Relaxed crystal structures

CrP2 (C2/m), relaxed in revTPSS:
{"group": "C2/m", "cell": {"a": 8.132, "b": 2.967, "c": 7.02, "beta": 119.47}, "sites": [["Cr", "4i", 0.1572, 0, 0.2037], ["P", "4i", 0.144, 0, 0.5284], ["P", "4i", 0.3985, 0, 0.0998]]}
